Relaxed structures: Cmc21 MoP2(010) on Cmc21 WP2(010)

1 cell of MoP2(010) on 1 of WP2(010), with [100] along [100]; the film is strained by +0.5% and −0.4% in the plane and +0.0% along its normal. The learned potential PET-MAD placed the film on the substrate, for up to three pairs of terminations. DFT then relaxed up to 6 Å on each side of the interface, with the rest of the substrate held and the rest of the film rigid, and the same atoms of each slab alone.

The interface (6 Mo, 24 P and 6 W atoms), relaxed in r2SCAN+rVV10:
36
Lattice="3.1716 0 0 0 4.9722 0 0 0 46.08" pbc="T T F"
P 1.59 3.789 6.835
P 1.59 0.565 8.203
W 0.004 2.5 8.244
P 1.59 3.082 9.979
W 0.003 4.971 10.141
P 1.588 1.459 11.377
P 0 3.981 12.469
W 1.586 2.482 13.667
P 0 0.583 13.932
P 0 3.069 15.482
W 1.586 4.968 15.747
P 0 1.495 16.945
P 1.584 3.974 18.04
W 3.169 2.479 19.244
P 1.583 0.585 19.502
P 1.582 3.07 21.066
W 3.168 4.965 21.318
P 1.582 1.485 22.527
P 3.166 3.99 23.621
Mo 1.58 2.481 24.815
P 3.166 0.59 25.098
P 3.166 3.074 26.634
Mo 1.58 4.966 26.91
P 3.166 1.5 28.108
P 1.58 3.975 29.206
Mo 3.165 2.486 30.409
P 1.578 0.598 30.669
P 1.579 3.083 32.23
Mo 3.164 4.969 32.49
P 1.58 1.489 33.692
P 3.162 3.953 34.778
Mo 1.578 2.481 35.988
P 3.166 0.578 36.218
Mo 1.579 0.008 37.949
P 3.165 3.062 37.898
P 3.163 1.383 39.301

The strained slab of Cmc21 MoP2(010) alone (6 Mo and 12 P atoms), relaxed in r2SCAN+rVV10:
18
Lattice="3.1716 0 0 0 4.9722 0 0 0 28.8" pbc="T T F"
P 3.16 3.908 6.56
Mo 1.575 2.521 7.84
P 3.161 0.584 8.004
P 3.161 3.066 9.624
Mo 1.575 4.966 9.839
P 3.161 1.484 11.07
P 1.577 3.982 12.155
Mo 3.162 2.494 13.359
P 1.575 0.605 13.618
P 1.575 3.09 15.18
Mo 3.161 0.004 15.439
P 1.577 1.496 16.641
P 3.159 3.96 17.728
Mo 1.575 2.488 18.938
P 3.163 0.585 19.167
P 3.162 3.07 20.848
Mo 1.576 0.015 20.899
P 3.16 1.391 22.25
